Relaxed structures from a DFT study of a Si dangling bond (backed by three Si, a model of the Pb1 centre) near the interface of SiO2 on Si(001) (model 3)

They can include metastable forms and reference structures, such as a clean host or a free molecule. Learned potentials proposed many of the starting structures, and made any amorphous part.

A periodic cell (H11O138Si266, net moment 1 μB), relaxed in HSE06:
415
Lattice="10.8886 10.8886 0 -10.8886 10.8886 0 0.5359 0.1607 30.0152" pbc="T T T"
O -8.069 8.186 0.178
O 2.823 8.185 0.176
O -2.565 2.701 0.273
O -2.567 13.59 0.276
Si 1.669 7.093 0.624
Si -6.95 9.307 0.649
Si 3.943 9.305 0.645
Si -6.475 15 0.641
Si 4.412 14.998 0.643
Si 1.667 17.982 0.625
Si -9.592 12.161 0.729
Si 1.296 12.16 0.728
Si -3.424 7.372 0.8
Si -1.735 9.1 0.763
Si -3.635 12.445 0.791
Si 7.255 12.444 0.787
Si -3.422 18.26 0.801
Si -1.734 19.989 0.764
Si -1.45 3.769 0.853
Si -1.452 14.658 0.855
Si 2.837 5.412 1.867
Si 2.836 16.3 1.867
Si -2.56 5.51 1.996
Si -5.302 8.204 1.964
Si 0.097 8.201 1.985
Si 5.587 8.203 1.964
Si -8.058 10.909 1.993
Si 2.833 10.909 1.988
Si -2.56 16.398 2
Si 0.097 19.09 1.988
Si -2.58 10.84 2.114
Si 8.309 10.84 2.113
Si 5.677 13.648 2.066
Si -5.213 13.651 2.068
Si 0.059 2.612 2.186
Si 0.059 13.501 2.185
Si 1.499 4.083 3.329
Si -6.659 6.761 3.279
Si 4.23 6.761 3.279
Si -6.66 12.269 3.34
Si 4.23 12.268 3.338
Si 1.499 14.972 3.329
Si -3.91 4.157 3.41
Si -1.166 6.785 3.391
Si -9.43 9.561 3.365
Si -4.041 9.564 3.421
Si 1.459 9.561 3.361
Si 6.848 9.564 3.421
Si -3.91 15.046 3.413
Si -1.166 17.674 3.393
Si -1.248 12.155 3.528
Si 9.64 12.155 3.528
Si 2.857 8.15 4.65
Si 0.172 5.428 4.745
Si -5.327 5.466 4.736
Si -8.031 8.149 4.651
Si -2.603 8.164 4.7
Si -8.029 13.623 4.704
Si 2.861 13.622 4.703
Si 0.173 16.316 4.747
Si -5.328 16.355 4.738
Si -2.604 19.053 4.701
Si -2.594 2.734 4.766
Si 0.149 10.844 4.826
Si -5.352 10.928 4.774
Si 5.536 10.928 4.774
Si -2.593 13.623 4.767
Si 0.147 21.733 4.827
Si -1.204 4.073 6.099
Si -3.955 6.821 6.088
Si 1.524 6.81 6.072
Si -6.709 9.517 6.068
Si -1.255 9.493 6.116
Si 4.179 9.517 6.067
Si -9.384 12.263 6.098
Si -3.97 12.279 6.116
Si 1.506 12.262 6.097
Si 6.918 12.279 6.115
Si -6.678 14.982 6.083
Si -1.203 14.961 6.102
Si 4.212 14.981 6.082
Si -3.956 17.71 6.089
Si 1.525 17.698 6.074
Si -1.256 20.383 6.118
Si -2.586 5.438 7.43
Si 0.133 8.142 7.439
Si -5.327 8.183 7.441
Si 5.56 8.186 7.441
Si -8.048 10.882 7.444
Si 2.842 10.882 7.445
Si -2.587 16.328 7.43
Si 0.133 19.03 7.439
Si 0.138 2.716 7.47
Si 2.864 5.456 7.455
Si -2.601 10.896 7.456
Si 8.286 10.897 7.456
Si -5.324 13.635 7.458
Si 0.141 13.602 7.469
Si 5.565 13.635 7.459
Si 2.866 16.343 7.455
Si 1.503 4.083 8.807
Si -1.22 6.781 8.791
Si 4.219 6.822 8.823
Si -3.977 9.547 8.808
Si 1.472 9.523 8.798
Si 6.909 9.551 8.808
Si -1.237 12.248 8.829
Si -6.688 12.26 8.781
Si 4.2 12.261 8.783
Si 9.649 12.25 8.829
Si -3.944 14.983 8.807
Si 1.505 14.969 8.807
Si 6.946 14.981 8.809
Si -1.221 17.672 8.791
Si 4.222 17.707 8.823
Si 1.472 20.411 8.796
Si -2.6 8.148 10.114
Si -2.603 19.041 10.113
Si 0.137 5.428 10.16
Si 2.836 8.186 10.175
Si -5.344 10.93 10.152
Si 0.127 10.875 10.175
Si 5.544 10.934 10.156
Si -8.02 13.614 10.162
Si -2.604 13.619 10.188
Si 2.87 13.613 10.167
Si 8.285 13.619 10.194
Si -5.293 16.344 10.168
Si 0.136 16.314 10.155
Si 5.596 16.341 10.171
Si 2.837 19.071 10.172
Si 0.126 21.764 10.17
Si -1.215 4.088 11.539
Si -3.926 6.811 11.522
Si 1.497 6.778 11.52
Si 6.957 6.817 11.521
Si -1.265 9.492 11.483
Si 9.62 9.498 11.48
Si -6.704 9.587 11.512
Si 4.181 9.594 11.515
Si -9.374 12.24 11.504
Si 1.511 12.244 11.511
Si -4.016 12.286 11.54
Si 6.869 12.29 11.548
Si -6.649 14.977 11.521
Si -1.221 14.98 11.533
Si 4.241 14.975 11.529
Si 1.497 17.661 11.514
Si 0.169 2.704 12.849
Si 0.071 8.1 12.836
Si -5.316 8.215 12.798
Si 5.57 8.225 12.801
Si -2.679 10.835 12.795
Si 8.212 10.842 12.8
Si 0.156 13.598 12.847
Si 0.068 18.986 12.818
Si 2.907 5.447 12.882
Si -2.57 5.451 12.911
Si -8.043 10.925 12.935
Si 2.844 10.93 12.943
Si -2.575 16.344 12.905
Si 2.901 16.334 12.885
Si -5.339 13.663 12.972
Si 5.548 13.665 12.99
Si -1.296 12.199 14.048
Si 1.432 9.453 14.135
Si 9.6 12.199 14.054
Si 1.43 20.331 14.117
Si 1.565 4.047 14.214
Si 4.273 6.894 14.188
Si -4.009 9.515 14.232
Si 6.874 9.529 14.237
Si 1.537 14.942 14.218
Si 4.276 17.775 14.186
Si -1.23 6.79 14.317
Si 6.964 15.049 14.331
Si -3.939 15.053 14.315
Si -1.241 17.695 14.304
Si -6.697 12.297 14.368
Si 4.177 12.307 14.386
Si -0.014 10.771 15.388
Si 10.88 10.752 15.379
Si 2.816 8.176 15.516
Si -2.534 13.566 15.492
Si 8.378 13.561 15.508
Si 2.82 19.067 15.501
Si 0.218 5.387 15.566
Si -5.133 5.758 15.641
Si 5.76 5.768 15.632
Si -2.645 8.183 15.628
Si 8.239 8.192 15.626
Si -5.312 10.893 15.649
Si 0.199 16.306 15.564
Si 5.575 10.907 15.661
Si 3.041 2.971 15.755
Si 2.997 13.868 15.763
O 1.052 0.884 16.098
O 1.007 11.814 16.128
Si -0.836 14.581 16.706
Si -0.783 3.651 16.754
Si 4.201 15.519 16.85
Si 4.223 4.634 16.854
Si 1.789 6.556 16.873
Si -6.882 9.63 16.874
Si 4.016 9.625 16.881
Si -1.501 9.75 16.878
Si 9.386 9.753 16.884
Si -3.632 12.033 16.888
Si 7.261 12.044 16.902
Si 1.788 17.463 16.864
Si 0.813 2.016 17.23
O 2.328 2.607 17.241
Si -3.99 7.127 17.25
Si 6.917 7.114 17.252
Si 0.75 12.956 17.254
O 2.264 13.553 17.253
O 3.012 5.605 17.409
O -2.551 10.906 17.399
O 8.34 10.912 17.41
O 3.006 16.509 17.401
H -7.794 10.567 17.584
H 3.104 10.556 17.601
H -1.201 4.046 18.111
O -5.836 14.925 18.121
O 5.002 14.897 18.122
O 1.054 7.195 18.175
O -0.908 8.985 18.199
O -4.158 12.872 18.183
O 6.742 12.896 18.193
O 1.075 18.121 18.168
O -0.923 19.865 18.206
Si -5.517 8.538 18.38
Si 5.388 8.53 18.381
O 0.293 1.244 18.552
O 0.244 12.168 18.567
O -3.353 4.455 18.901
O -1.347 6.44 18.945
Si -0.284 7.674 18.928
Si -4.55 14.288 18.851
Si 6.293 14.294 18.867
O -3.262 15.291 18.851
O -1.302 17.297 18.923
Si -0.273 18.561 18.924
Si -2.918 6.017 19.126
Si -2.87 16.863 19.101
O -4.904 9.814 19.235
O 5.993 9.812 19.233
O -6.123 7.521 19.527
O 4.778 7.517 19.527
Si 0.04 1.24 20.141
Si -0.006 12.139 20.155
O 0.152 8.13 20.416
O -5.017 14.019 20.358
O 5.815 14.001 20.365
O 0.148 19.01 20.417
O -1.589 12.069 20.533
O 9.346 12.079 20.527
O 0.698 2.592 20.693
O -3.181 6.308 20.716
Si -5.248 10.401 20.71
Si 5.664 10.393 20.715
O -10.185 10.763 20.721
O 0.673 10.776 20.724
O -6.211 11.693 20.724
O 0.64 13.488 20.727
O -3.152 17.142 20.691
O 4.668 11.66 20.753
O 3.237 13.814 21.026
O -7.604 13.869 20.996
Si -6.332 7.675 21.131
Si 4.589 7.659 21.134
Si -6.146 13.238 21.204
Si 4.707 13.209 21.224
O 1.605 4.958 21.428
Si 0.032 9.432 21.365
O -3.866 10.864 21.381
O 7.05 10.894 21.35
O 1.595 15.834 21.438
Si 0.047 20.316 21.364
O 3.068 7.25 21.488
O -6.008 9.217 21.521
O 4.946 9.191 21.539
O 3.041 18.131 21.478
Si 1.815 3.341 21.574
O -1.548 9.69 21.618
O 9.358 9.702 21.616
Si -2.31 11.115 21.637
Si 8.605 11.131 21.624
Si 1.777 14.216 21.599
O -5.356 6.723 21.987
O 5.56 6.681 21.964
Si -3.876 6.113 22.172
Si -3.842 16.976 22.154
Si 2.348 6.075 22.33
Si 2.339 16.955 22.334
O -3.938 4.558 22.634
O -3.895 15.43 22.645
O -5.653 13.397 22.738
O 0.774 9.165 22.765
O 5.215 13.389 22.751
O 0.785 20.045 22.763
O 1.581 2.802 23.074
O 3.487 5.255 23.132
O -2.146 11.795 23.082
O 8.753 11.807 23.073
O 1.537 13.695 23.104
O 3.486 16.141 23.131
O -3.111 17.825 23.327
O 1.361 6.713 23.429
O -3.143 6.94 23.357
O 1.358 17.592 23.439
Si -4.678 14.367 23.593
Si 6.194 14.371 23.589
H 2.005 3.231 23.82
H 1.974 14.122 23.845
Si 0.673 8.076 23.948
Si 0.681 18.963 23.952
O -0.853 7.745 24.273
O -0.844 18.644 24.286
O -3.676 13.431 24.438
O 7.217 13.441 24.42
Si -2.798 12.077 24.521
Si 8.091 12.085 24.509
Si 3.929 5.103 24.664
Si -2.291 7.211 24.705
O -5.558 15.204 24.663
O 5.321 15.199 24.671
Si 3.922 15.991 24.667
Si -2.286 18.101 24.692
O 7.177 10.806 24.945
O -3.711 10.798 24.959
O 2.742 4.209 25.324
O 4.078 6.549 25.347
O 1.372 8.652 25.265
O 2.733 15.101 25.327
O 1.389 19.542 25.263
O 4.073 17.437 25.35
O -2.144 5.816 25.529
O -1.57 12.322 25.539
O 9.315 12.329 25.535
O -2.147 16.708 25.522
O 7.941 8.359 25.636
O -2.935 8.358 25.661
O -5.447 8.81 25.755
O 5.435 8.819 25.751
Si -4.005 9.542 25.945
Si 6.88 9.548 25.931
H -8.026 10.603 25.905
H 2.852 10.601 25.894
O 0.765 2.678 26.174
O 0.763 13.568 26.182
Si -6.343 7.64 26.446
Si 4.543 7.645 26.442
Si -8.731 9.437 26.446
Si 2.149 9.437 26.441
Si 2.04 3.558 26.625
Si 2.038 14.448 26.63
Si -0.728 2.228 26.653
Si -0.73 13.118 26.657
O -1.519 3.608 26.995
Si -1.904 5.187 27.001
O -1.525 14.498 26.989
Si -1.906 16.078 26.994
O -7.647 8.375 27.062
O 3.235 8.376 27.055
O -7.752 13.505 27.339
O 3.137 13.506 27.338
O -3.963 10.162 27.449
O 6.93 10.167 27.436
O -5.569 15.026 27.434
O 5.323 15.021 27.437
O 1.631 4.761 27.611
O -5.493 6.814 27.56
O 5.393 6.82 27.559
O 1.092 9.951 27.557
O 1.633 15.649 27.619
O 1.095 20.835 27.558
O -0.69 6.02 27.707
O -0.69 16.909 27.7
O -3.272 5.367 27.834
O -5.51 12.324 27.77
O 5.376 12.32 27.771
O -3.274 16.261 27.826
O -0.537 12.067 27.883
O 10.355 12.062 27.875
Si -6.307 13.703 28.027
Si 4.581 13.7 28.029
Si -4.854 16.325 28.112
Si 6.037 16.32 28.116
Si -4.732 11.106 28.516
Si 6.161 11.103 28.511
Si 0.585 5.515 28.577
Si 0.139 10.76 28.581
Si 11.03 10.758 28.58
Si 0.582 16.406 28.577
O -0.96 9.736 29.203
O 9.931 9.736 29.204
O 1.393 6.703 29.314
O -5.785 10.184 29.331
O 5.113 10.176 29.327
O 1.387 17.595 29.315
H -3.173 7.284 29.385
H -3.169 18.169 29.387
O -3.672 11.803 29.507
O 7.221 11.801 29.501
O 0.015 4.449 29.636
O -6.479 14.013 29.607
O 4.407 14.011 29.609
O 0.007 15.342 29.635
O -5.102 16.23 29.717
O 5.786 16.228 29.721
H 2.386 2.371 29.768
H 2.382 13.257 29.764
O -9.921 11.23 29.882
O 0.965 11.228 29.884

A periodic cell (H11O138Si266, charge -1), relaxed in HSE06:
415
Lattice="10.8886 10.8886 0 -10.8886 10.8886 0 0.5359 0.1607 30.0152" pbc="T T T"
O -8.066 8.185 0.176
O 2.821 8.185 0.173
O -2.566 2.702 0.273
O -2.565 13.59 0.274
Si 1.668 7.094 0.624
Si -6.948 9.306 0.649
Si 3.941 9.306 0.646
Si -6.476 15.001 0.639
Si 4.413 15 0.641
Si 1.669 17.981 0.627
Si -9.592 12.161 0.727
Si 1.296 12.162 0.727
Si -3.423 7.372 0.801
Si -1.733 9.101 0.764
Si -3.634 12.445 0.789
Si 7.254 12.445 0.789
Si -3.423 18.26 0.801
Si -1.733 19.989 0.764
Si -1.451 3.77 0.855
Si -1.45 14.657 0.856
Si 2.837 5.413 1.866
Si 2.838 16.3 1.869
Si -2.56 5.511 1.999
Si -5.301 8.204 1.966
Si 0.098 8.202 1.987
Si 5.587 8.204 1.964
Si -8.058 10.909 1.991
Si 2.831 10.909 1.989
Si -2.559 16.399 1.999
Si 0.098 19.09 1.988
Si -2.579 10.841 2.114
Si 8.309 10.84 2.113
Si -5.213 13.652 2.065
Si 5.677 13.651 2.066
Si 0.06 2.612 2.184
Si 0.06 13.5 2.188
Si 1.501 4.083 3.328
Si -6.657 6.761 3.282
Si 4.231 6.761 3.28
Si -6.659 12.269 3.339
Si 4.23 12.268 3.339
Si 1.501 14.971 3.331
Si -3.909 4.156 3.413
Si -1.164 6.785 3.393
Si -9.429 9.561 3.365
Si -4.039 9.564 3.423
Si 1.46 9.56 3.364
Si 6.849 9.564 3.421
Si -3.909 15.046 3.413
Si -1.165 17.674 3.394
Si -1.248 12.154 3.53
Si 9.641 12.154 3.527
Si 0.176 5.427 4.746
Si -5.325 5.466 4.739
Si -8.03 8.149 4.653
Si 2.859 8.149 4.652
Si -2.601 8.164 4.702
Si -8.028 13.624 4.705
Si 2.862 13.622 4.706
Si 0.174 16.316 4.748
Si -5.326 16.356 4.738
Si -2.603 19.053 4.702
Si -2.591 2.733 4.767
Si 0.15 10.844 4.829
Si -5.351 10.929 4.775
Si 5.538 10.928 4.774
Si -2.592 13.623 4.768
Si 0.148 21.734 4.828
Si -1.198 4.071 6.1
Si -3.952 6.82 6.09
Si 1.528 6.809 6.075
Si -6.707 9.517 6.069
Si -1.253 9.493 6.12
Si 4.181 9.517 6.069
Si -9.383 12.264 6.099
Si -3.969 12.279 6.118
Si 1.507 12.262 6.1
Si 6.92 12.278 6.117
Si -6.676 14.982 6.085
Si -1.202 14.961 6.104
Si 4.214 14.98 6.086
Si -3.954 17.71 6.091
Si 1.527 17.698 6.076
Si -1.254 20.383 6.119
Si -2.58 5.436 7.428
Si 0.137 8.141 7.441
Si -5.324 8.184 7.443
Si 5.563 8.185 7.445
Si -8.047 10.883 7.444
Si 2.844 10.881 7.447
Si -2.585 16.328 7.433
Si 0.134 19.03 7.441
Si 0.143 2.716 7.476
Si 2.868 5.457 7.459
Si -2.599 10.897 7.459
Si 8.288 10.896 7.46
Si -5.322 13.636 7.46
Si 0.142 13.603 7.472
Si 5.568 13.633 7.461
Si 2.867 16.342 7.458
Si 1.509 4.084 8.814
Si -1.216 6.78 8.792
Si 4.224 6.821 8.829
Si -3.975 9.548 8.81
Si 1.475 9.523 8.8
Si 6.913 9.549 8.815
Si -1.236 12.249 8.832
Si 9.652 12.248 8.834
Si -6.687 12.26 8.782
Si 4.203 12.26 8.786
Si -3.942 14.982 8.81
Si 1.507 14.969 8.811
Si 6.953 14.981 8.807
Si -1.218 17.671 8.795
Si 4.224 17.708 8.824
Si 1.475 20.411 8.797
Si -2.595 8.148 10.114
Si -2.6 19.037 10.12
Si 0.141 5.431 10.165
Si 2.841 8.187 10.18
Si -5.343 10.931 10.153
Si 0.131 10.875 10.175
Si 5.546 10.932 10.161
Si -8.011 13.616 10.169
Si -2.602 13.621 10.193
Si 2.873 13.612 10.169
Si 8.286 13.618 10.197
Si -5.287 16.344 10.176
Si 0.136 16.313 10.16
Si 5.605 16.34 10.166
Si 2.838 19.071 10.173
Si 0.129 21.76 10.175
Si -1.215 4.091 11.541
Si -3.926 6.815 11.521
Si 1.501 6.783 11.529
Si -1.265 9.494 11.484
Si 9.629 9.488 11.489
Si -6.702 9.587 11.513
Si 4.186 9.592 11.524
Si -9.37 12.24 11.505
Si 1.511 12.245 11.512
Si -4.017 12.286 11.54
Si -6.635 14.973 11.534
Si -1.218 14.978 11.541
Si 4.251 14.977 11.521
Si -3.92 17.697 11.533
Si 1.503 17.66 11.516
Si 6.871 12.288 11.554
Si 0.171 2.706 12.846
Si 0.076 8.111 12.842
Si -5.315 8.218 12.804
Si 5.578 8.219 12.807
Si -2.676 10.839 12.791
Si 8.216 10.835 12.802
Si 0.069 18.97 12.834
Si 2.916 5.449 12.886
Si -2.57 5.457 12.911
Si -8.04 10.926 12.937
Si 2.846 10.933 12.945
Si 0.158 13.593 12.851
Si -2.567 16.34 12.927
Si 2.909 16.327 12.876
Si -5.317 13.667 12.991
Si 5.546 13.665 12.992
Si -1.321 12.217 14.047
Si 1.429 9.47 14.148
Si 9.603 12.199 14.051
Si 1.436 20.327 14.115
Si 1.564 4.05 14.211
Si 4.286 6.886 14.2
Si -4.009 9.528 14.23
Si 6.887 9.517 14.246
Si 1.537 14.954 14.202
Si 4.271 17.774 14.182
Si -1.233 6.8 14.316
Si 6.96 15.055 14.329
Si -1.204 17.656 14.336
Si -6.69 12.296 14.367
Si 4.169 12.313 14.394
Si -3.892 15.021 14.353
Si 10.881 10.749 15.375
Si -0.017 10.811 15.383
Si 2.822 8.18 15.509
Si 8.376 13.564 15.499
Si 2.807 19.053 15.505
Si 0.215 5.393 15.559
Si 5.778 5.75 15.64
Si -5.141 5.759 15.642
Si -2.639 8.203 15.628
Si 8.257 8.172 15.63
Si -2.414 13.615 15.559
Si 0.17 16.194 15.602
Si 3.041 2.972 15.749
Si -5.295 10.912 15.658
Si 5.575 10.904 15.652
Si 2.966 13.873 15.762
O 1.049 0.879 16.104
O 0.974 11.898 16.085
Si -0.785 3.653 16.745
Si 4.183 15.516 16.846
Si 1.75 17.428 16.841
Si 4.217 4.636 16.853
Si 1.786 6.566 16.863
Si -6.879 9.629 16.858
Si 4.018 9.627 16.88
Si -1.496 9.78 16.881
Si 9.386 9.752 16.881
Si 7.258 12.045 16.891
Si -3.602 12.082 16.878
Si -0.954 14.721 17.029
Si 0.81 2.019 17.227
O 2.325 2.611 17.235
Si -3.991 7.138 17.24
Si 0.663 13.048 17.219
O 2.217 13.594 17.237
Si 6.927 7.104 17.259
O 3.005 5.612 17.398
O -2.564 10.913 17.409
O 8.339 10.916 17.399
O 3.007 16.524 17.397
H -7.79 10.564 17.575
H 3.102 10.562 17.59
H -1.202 4.046 18.103
O -5.885 14.914 18.138
O 4.993 14.899 18.12
O 1.051 18.11 18.149
O 1.051 7.206 18.167
O -0.914 8.994 18.2
O -4.165 12.898 18.18
O 6.74 12.9 18.183
O -0.908 19.897 18.214
Si -5.525 8.541 18.375
Si 5.391 8.524 18.375
O 0.252 12.139 18.52
O 0.295 1.258 18.558
O -3.355 4.459 18.886
O -1.347 6.442 18.93
Si -0.289 7.681 18.918
Si -4.599 14.286 18.878
Si 6.289 14.299 18.854
Si -0.266 18.585 18.931
O -3.366 15.33 18.978
O -1.327 17.363 19.005
Si -2.919 6.021 19.111
Si -2.881 16.879 19.136
O -4.927 9.817 19.242
O 5.993 9.807 19.235
O -6.119 7.516 19.525
O 4.769 7.518 19.526
Si 0.013 1.259 20.141
Si -0.004 12.136 20.099
O 0.138 8.126 20.413
O -5.095 13.965 20.367
O 5.826 14.006 20.359
O 0.204 19.055 20.409
O -1.585 12.076 20.511
O 9.315 12.066 20.509
O 0.625 2.629 20.703
O -3.169 6.3 20.709
Si -5.254 10.388 20.724
Si 5.656 10.389 20.711
O 0.664 10.773 20.697
O 4.675 11.667 20.745
O 0.653 13.475 20.691
O -3.173 17.206 20.724
O -10.188 10.809 20.754
O -6.264 11.644 20.782
O -7.671 13.817 21.04
O 3.247 13.825 21.021
Si -6.319 7.652 21.129
Si 4.568 7.665 21.128
Si -6.206 13.198 21.232
Si 4.714 13.216 21.212
Si 0.021 9.44 21.347
O 1.589 4.969 21.418
O -3.872 10.891 21.366
O 7.041 10.866 21.368
O 1.592 15.832 21.42
Si 0.064 20.34 21.37
O 3.046 7.258 21.479
O -5.966 9.18 21.547
O 4.918 9.198 21.534
O 3.049 18.126 21.479
Si 1.755 3.349 21.588
O -1.559 9.7 21.606
O 9.368 9.701 21.619
Si -2.311 11.131 21.613
Si 8.596 11.12 21.62
Si 1.772 14.211 21.57
O -5.357 6.675 21.975
O 5.523 6.69 21.983
Si -3.865 6.097 22.16
Si -3.877 16.989 22.164
Si 2.331 6.083 22.322
Si 2.331 16.95 22.319
O -3.908 4.544 22.636
O -3.933 15.431 22.629
O 5.222 13.391 22.743
O 0.76 9.176 22.752
O -5.695 13.388 22.761
O 0.792 20.063 22.777
O 1.485 2.845 23.095
O 3.464 5.256 23.127
O -2.151 11.805 23.066
O 8.748 11.809 23.066
O 1.523 13.696 23.079
O 3.47 16.136 23.129
O -3.143 6.937 23.348
O 1.347 6.721 23.424
O 1.343 17.591 23.418
O -3.165 17.817 23.365
Si -4.703 14.367 23.584
Si 6.201 14.367 23.584
H 1.941 3.257 23.833
H 1.969 14.122 23.814
Si 0.665 8.09 23.935
Si 0.666 18.957 23.941
O -0.867 18.641 24.25
O -0.859 7.759 24.276
O -3.688 13.436 24.424
O 7.21 13.433 24.428
Si -2.805 12.085 24.503
Si 8.093 12.082 24.504
Si 3.916 5.108 24.656
Si -2.295 7.214 24.696
O -5.572 15.21 24.661
O 5.325 15.205 24.658
Si 3.922 15.99 24.657
Si -2.297 18.099 24.697
O 7.186 10.799 24.947
O -3.711 10.803 24.951
O 1.373 8.666 25.25
O 2.731 4.218 25.326
O 4.069 6.555 25.339
O 2.739 15.099 25.328
O 4.074 17.438 25.341
O 1.356 19.507 25.276
O -2.143 5.82 25.524
O -1.578 12.335 25.526
O 9.319 12.328 25.527
O -2.134 16.709 25.527
O -2.947 8.357 25.653
O 7.952 8.357 25.659
O 5.441 8.817 25.75
O -5.455 8.818 25.752
Si -4.009 9.547 25.936
Si 6.886 9.545 25.935
H -8.054 10.583 25.87
H 2.853 10.61 25.895
O 0.765 2.678 26.18
O 0.762 13.567 26.177
Si -6.346 7.641 26.437
Si 4.542 7.645 26.435
Si -8.748 9.421 26.435
Si 2.148 9.442 26.432
Si -0.73 2.227 26.649
Si 2.039 3.56 26.627
Si -0.734 13.118 26.647
Si 2.037 14.448 26.626
O -1.523 3.608 26.988
Si -1.905 5.188 26.994
O 3.234 8.38 27.045
O -1.523 14.498 26.995
Si -1.904 16.079 26.999
O -7.654 8.372 27.053
O -7.75 13.506 27.334
O 3.133 13.505 27.34
O -3.963 10.165 27.441
O 6.928 10.168 27.439
O -5.565 15.022 27.432
O 5.32 15.021 27.432
O 1.632 4.758 27.619
O -5.496 6.815 27.553
O 5.388 6.816 27.552
O 1.09 9.95 27.551
O 1.629 15.649 27.614
O 1.092 20.835 27.555
O -0.69 6.018 27.703
O -0.691 16.909 27.712
O -3.274 5.369 27.826
O -5.512 12.321 27.77
O 5.374 12.32 27.769
O -3.275 16.264 27.825
O -0.543 12.061 27.869
O 10.349 12.061 27.872
Si -6.306 13.702 28.025
Si 4.579 13.701 28.026
Si -4.855 16.324 28.109
Si 6.034 16.322 28.109
Si -4.73 11.104 28.513
Si 6.158 11.105 28.511
Si 0.582 5.516 28.578
Si 0.138 10.76 28.575
Si 11.027 10.758 28.577
Si 0.584 16.404 28.58
O -0.958 9.736 29.202
O 9.93 9.735 29.203
O 1.389 6.706 29.314
O -5.779 10.18 29.33
O 5.11 10.179 29.327
O 1.393 17.592 29.316
H -3.171 7.283 29.386
H -3.171 18.172 29.385
O -3.669 11.804 29.502
O 7.217 11.806 29.501
O 0.01 4.452 29.637
O -6.479 14.013 29.604
O 4.41 14.012 29.606
O 0.015 15.337 29.639
O -5.104 16.232 29.713
O 5.786 16.229 29.714
H 2.386 2.369 29.764
H 2.386 13.262 29.768
O -9.922 11.232 29.876
O 0.966 11.236 29.873
